Relaxed structures from a DFT study of Ga(NMe2)3 adsorbed on hydroxylated wurtzite ZnO(0001), with 5.6 bridging OH per nm²

They can include metastable forms and reference structures, such as a clean host or a free molecule. Learned potentials proposed many of the starting structures, and made any amorphous part.

A slab (C6GaH30N3O54Zn48), relaxed in r2SCAN+rVV10 with the first 54 atoms held:
142
Lattice="11.174 0 0 -5.587 9.677 0 0 0 36" pbc="T T F"
H 0.863 1.576 5
H 6.45 1.576 5
H 0.863 4.802 5
H 6.45 4.801 5
H 0.863 8.027 5
H 6.45 8.027 5
O 0.86 1.577 5.964
O 6.447 1.577 5.964
O 3.672 3.197 5.997
O 9.259 3.197 5.997
O 0.86 4.803 5.964
O 6.447 4.803 5.964
O -1.915 6.423 5.997
O 3.672 6.423 5.997
O 0.86 8.028 5.964
O 6.447 8.029 5.964
O -1.915 9.648 5.997
O 3.672 9.649 5.997
Zn 4.475 1.585 6.592
Zn 10.062 1.585 6.592
Zn 1.898 3.19 6.626
Zn 7.486 3.19 6.626
Zn -1.112 4.81 6.592
Zn 4.475 4.81 6.592
Zn -3.688 6.416 6.626
Zn 1.899 6.416 6.626
Zn -1.112 8.036 6.592
Zn 4.475 8.036 6.592
Zn -3.688 9.642 6.626
Zn 1.898 9.642 6.626
O 4.606 1.587 8.586
O 10.193 1.587 8.586
O 1.752 3.179 8.559
O 7.339 3.179 8.559
O -0.981 4.812 8.586
O 4.606 4.812 8.586
O 1.752 6.405 8.559
O 7.339 6.405 8.559
O -0.981 8.038 8.586
O 4.606 8.038 8.586
O -3.836 9.63 8.559
O 1.752 9.63 8.559
Zn 3.638 3.2 9.166
Zn 9.225 3.2 9.166
Zn -1.949 6.425 9.166
Zn 3.638 6.425 9.166
Zn -1.949 9.651 9.166
Zn 3.638 9.651 9.166
Zn 0.864 1.565 9.272
Zn 6.451 1.565 9.272
Zn 0.864 4.791 9.272
Zn 6.451 4.79 9.272
Zn 0.864 8.016 9.272
Zn 6.451 8.016 9.272
O 3.654 0.001 11.136
O 9.194 3.143 11.125
O -1.997 6.423 11.131
O 3.61 6.385 11.147
O 3.593 9.602 11.117
O 0.854 1.577 11.22
O 6.458 1.58 11.233
O 3.614 3.217 11.178
O 0.852 4.768 11.196
O 0.884 8.026 11.189
O 6.493 8.057 11.23
O 6.435 4.835 11.264
Zn -1.047 4.787 11.668
Zn -1.006 8.034 11.709
Zn 4.568 8.014 11.698
Zn 10.128 1.517 11.754
Zn 4.567 1.611 11.801
Zn 1.75 6.396 11.85
Zn 1.838 0.01 11.882
Zn 1.772 3.183 11.925
Zn 7.381 3.204 11.863
Zn 4.544 4.812 11.867
Zn 7.38 6.444 11.932
Zn 1.788 9.618 11.917
O -1.141 4.742 13.588
O 4.641 7.926 13.63
O -0.962 8.003 13.624
O 10.046 1.386 13.687
O 4.597 1.666 13.775
O 1.671 6.314 13.782
O 1.942 0.08 13.858
O 1.707 3.171 13.894
O 7.414 3.253 13.857
O 4.542 4.855 13.892
O 1.76 9.621 13.869
O 7.405 6.521 13.979
Zn 9.321 3.084 14.291
Zn -1.815 6.415 14.298
Zn 3.514 6.497 14.299
Zn 6.425 8.212 14.347
Zn 6.483 1.601 14.367
Zn -1.75 9.62 14.363
Zn 3.582 3.196 14.463
Zn 0.624 4.771 14.483
Zn 6.431 4.853 14.471
Zn 3.66 9.427 14.523
Zn 0.664 1.547 14.551
Zn 0.811 7.98 14.688
O -0.342 3.09 15.698
O -0.306 6.283 15.72
O 2.788 7.885 15.711
O 5.546 9.524 15.702
O -0.561 9.268 15.975
O 6.285 1.803 16.362
H 5.803 0.935 16.48
N 3.588 3.272 16.53
N 6.489 4.755 16.535
H -2.609 5.215 16.536
H 3.239 5.366 16.535
H -0.873 8.562 16.549
H -0.531 2.999 16.636
H 8.17 3.482 16.614
H -0.418 6.059 16.648
H 1.89 2.019 16.749
H 1.782 4.369 16.657
H 5.112 6.355 16.747
H 6.814 6.832 16.746
H 2.891 7.895 16.666
H 5.59 9.453 16.659
H 3.461 1.174 16.797
C 2.832 4.451 16.971
C 7.872 4.474 16.958
C 2.93 2.081 17.097
C 6.108 6.061 17.086
Ga 5.441 3.232 17.184
H 7.964 4.494 18.052
H 2.834 4.559 18.064
H 2.91 2.12 18.196
H 6.125 6.064 18.184
H 6.434 1.13 18.869
N 5.592 3.041 19.034
C 5.857 1.728 19.577
H 4.662 4.852 19.558
H 4.937 1.166 19.824
C 4.84 3.851 19.96
H 3.854 3.422 20.224
H 6.441 1.801 20.508
H 5.387 3.974 20.907

A slab (C6GaH30N3O54Zn48), relaxed in r2SCAN+rVV10 with the first 54 atoms held:
142
Lattice="11.174 0 0 -5.587 9.677 0 0 0 36" pbc="T T F"
H 0.863 1.576 5
H 6.45 1.576 5
H 0.863 4.802 5
H 6.45 4.801 5
H 0.863 8.027 5
H 6.45 8.027 5
O 0.86 1.577 5.964
O 6.447 1.577 5.964
O 3.672 3.197 5.997
O 9.259 3.197 5.997
O 0.86 4.803 5.964
O 6.447 4.803 5.964
O -1.915 6.423 5.997
O 3.672 6.423 5.997
O 0.86 8.028 5.964
O 6.447 8.029 5.964
O -1.915 9.648 5.997
O 3.672 9.649 5.997
Zn 4.475 1.585 6.592
Zn 10.062 1.585 6.592
Zn 1.898 3.19 6.626
Zn 7.486 3.19 6.626
Zn -1.112 4.81 6.592
Zn 4.475 4.81 6.592
Zn -3.688 6.416 6.626
Zn 1.899 6.416 6.626
Zn -1.112 8.036 6.592
Zn 4.475 8.036 6.592
Zn -3.688 9.642 6.626
Zn 1.898 9.642 6.626
O 4.606 1.587 8.586
O 10.193 1.587 8.586
O 1.752 3.179 8.559
O 7.339 3.179 8.559
O -0.981 4.812 8.586
O 4.606 4.812 8.586
O 1.752 6.405 8.559
O 7.339 6.405 8.559
O -0.981 8.038 8.586
O 4.606 8.038 8.586
O -3.836 9.63 8.559
O 1.752 9.63 8.559
Zn 3.638 3.2 9.166
Zn 9.225 3.2 9.166
Zn -1.949 6.425 9.166
Zn 3.638 6.425 9.166
Zn -1.949 9.651 9.166
Zn 3.638 9.651 9.166
Zn 0.864 1.565 9.272
Zn 6.451 1.565 9.272
Zn 0.864 4.791 9.272
Zn 6.451 4.79 9.272
Zn 0.864 8.016 9.272
Zn 6.451 8.016 9.272
O 9.201 0.009 11.133
O 3.6 3.215 11.142
O -1.933 6.382 11.132
O 3.593 6.451 11.124
O 6.426 1.627 11.188
O 9.219 3.183 11.172
O 0.889 4.804 11.232
O 6.414 4.775 11.199
O 0.863 8.029 11.214
O 6.48 8.034 11.21
O -1.965 9.591 11.159
O 0.873 1.55 11.264
Zn 4.536 1.575 11.694
Zn 4.563 8.052 11.681
Zn 7.342 0.004 11.798
Zn 10.149 1.58 11.839
Zn -0.999 4.79 11.813
Zn 4.531 4.85 11.766
Zn 7.391 6.371 11.782
Zn -1.011 7.979 11.817
Zn 1.786 3.188 11.905
Zn 7.374 3.2 11.909
Zn 1.789 6.433 11.93
Zn -3.774 9.618 11.936
O 4.45 1.559 13.627
O 4.625 8.147 13.606
O 7.285 0.153 13.725
O 4.444 4.95 13.709
O 7.371 6.299 13.707
O 10.159 1.531 13.845
O -0.928 4.749 13.772
O -0.975 7.871 13.779
O 1.812 3.163 13.912
O 7.354 3.225 13.868
O 1.781 6.489 13.896
O -3.74 9.537 13.985
Zn 3.74 3.24 14.272
Zn 6.413 7.869 14.309
Zn 3.539 9.605 14.295
Zn 9.224 3.181 14.403
Zn -1.965 6.311 14.432
Zn -1.787 9.551 14.358
Zn 0.856 1.529 14.484
Zn 6.241 1.656 14.517
Zn 0.886 4.846 14.5
Zn 6.274 4.814 14.525
Zn 3.701 6.638 14.497
Zn 0.902 8.197 14.547
O 5.332 3.207 15.66
O 5.57 6.552 15.704
O 2.816 8.254 15.685
O -0.208 9.635 15.697
O -2.444 5.872 16.265
O -1.673 3.407 16.367
H -3.37 6.1 16.402
N 0.688 1.539 16.531
H 2.919 3.758 16.5
H -2.041 4.35 16.46
H 9.859 0.872 16.608
H 5.296 3.191 16.62
N 1.06 4.771 16.565
H 3.045 5.521 16.562
H 2.898 8.397 16.632
H 5.48 9.239 16.552
H 2.792 1.741 16.75
H 5.479 6.676 16.654
H -0.304 9.579 16.651
H 2.193 0.08 16.826
H 1.106 6.869 16.821
C 2.474 4.655 16.929
C 10.846 0.56 16.956
H -0.519 6.137 16.978
C 1.971 1.118 17.113
Ga -0.023 3.266 17.199
C 0.542 6.005 17.194
H 2.617 4.623 18.019
H 10.804 0.482 18.052
H 1.958 1.159 18.21
H 0.665 5.964 18.285
H 8.826 3.199 18.851
N -0.266 3.255 19.036
C -1.577 3.094 19.615
H 1.769 3.229 19.552
C 0.784 3.11 20.008
H 9.467 2.107 20.096
H -1.769 3.851 20.393
H 0.772 2.122 20.505
H 0.704 3.862 20.811

A slab (H12O54Zn48), relaxed in r2SCAN+rVV10 with the first 54 atoms held:
114
Lattice="11.174 0 0 -5.587 9.677 0 0 0 29" pbc="T T F"
H 0.863 1.576 5
H 6.45 1.576 5
H 0.863 4.802 5
H 6.45 4.801 5
H 0.863 8.027 5
H 6.45 8.027 5
O 0.86 1.577 5.964
O 6.447 1.577 5.964
O 3.672 3.197 5.997
O 9.259 3.197 5.997
O 0.86 4.803 5.964
O 6.447 4.803 5.964
O -1.915 6.423 5.997
O 3.672 6.423 5.997
O 0.86 8.028 5.964
O 6.447 8.029 5.964
O -1.915 9.648 5.997
O 3.672 9.649 5.997
Zn 4.475 1.585 6.592
Zn 10.062 1.585 6.592
Zn 1.898 3.19 6.626
Zn 7.486 3.19 6.626
Zn -1.112 4.81 6.592
Zn 4.475 4.81 6.592
Zn -3.688 6.416 6.626
Zn 1.899 6.416 6.626
Zn -1.112 8.036 6.592
Zn 4.475 8.036 6.592
Zn -3.688 9.642 6.626
Zn 1.898 9.642 6.626
O 4.606 1.587 8.586
O 10.193 1.587 8.586
O 1.752 3.179 8.559
O 7.339 3.179 8.559
O -0.981 4.812 8.586
O 4.606 4.812 8.586
O 1.752 6.405 8.559
O 7.339 6.405 8.559
O -0.981 8.038 8.586
O 4.606 8.038 8.586
O -3.836 9.63 8.559
O 1.752 9.63 8.559
Zn 3.638 3.2 9.166
Zn 9.225 3.2 9.166
Zn -1.949 6.425 9.166
Zn 3.638 6.425 9.166
Zn -1.949 9.651 9.166
Zn 3.638 9.651 9.166
Zn 0.864 1.565 9.272
Zn 6.451 1.565 9.272
Zn 0.864 4.791 9.272
Zn 6.451 4.79 9.272
Zn 0.864 8.016 9.272
Zn 6.451 8.016 9.272
O 3.593 3.237 11.146
O 9.191 3.153 11.136
O 3.58 6.434 11.121
O 3.607 9.626 11.116
O -1.948 9.659 11.128
O 0.872 1.589 11.231
O 6.47 1.57 11.213
O 0.85 4.753 11.207
O -2.004 6.426 11.152
O 0.865 8.031 11.197
O 6.501 8.027 11.239
O 6.46 4.804 11.267
Zn 4.565 1.618 11.693
Zn -1.048 4.792 11.695
Zn -1.014 8.033 11.749
Zn 4.571 8.031 11.697
Zn 10.142 1.536 11.763
Zn 4.536 4.85 11.752
Zn 7.384 3.161 11.908
Zn 1.732 6.395 11.855
Zn 1.797 9.62 11.916
Zn -3.762 9.674 11.88
Zn 1.785 3.188 11.973
Zn 7.375 6.413 11.972
O 4.566 1.71 13.624
O -1.146 4.763 13.621
O 4.647 7.975 13.621
O 10.103 1.433 13.7
O 4.503 4.987 13.713
O -1.006 8.043 13.682
O 1.636 6.318 13.784
O 1.923 0.053 13.862
O 7.395 3.132 13.923
O 1.803 9.628 13.855
O 1.81 3.186 13.977
O 7.351 6.414 14.081
Zn 3.823 0.033 14.301
Zn 9.314 3.096 14.312
Zn 3.488 6.554 14.285
Zn 3.722 3.297 14.366
Zn 6.319 4.714 14.42
Zn -1.836 6.429 14.352
Zn 6.422 8.174 14.371
Zn 6.334 1.508 14.472
Zn 0.627 4.773 14.541
Zn 3.685 9.47 14.505
Zn 0.708 1.561 14.579
Zn 0.817 7.996 14.695
O 5.355 0.088 15.701
O -0.304 3.15 15.698
O 5.287 3.456 15.739
O -0.294 6.37 15.729
O 2.797 7.891 15.71
O 5.563 9.538 15.715
H 5.217 0.256 16.637
H -0.429 3.169 16.651
H 5.168 3.623 16.677
H -0.421 6.319 16.68
H 2.946 7.8 16.654
H 5.567 9.467 16.672
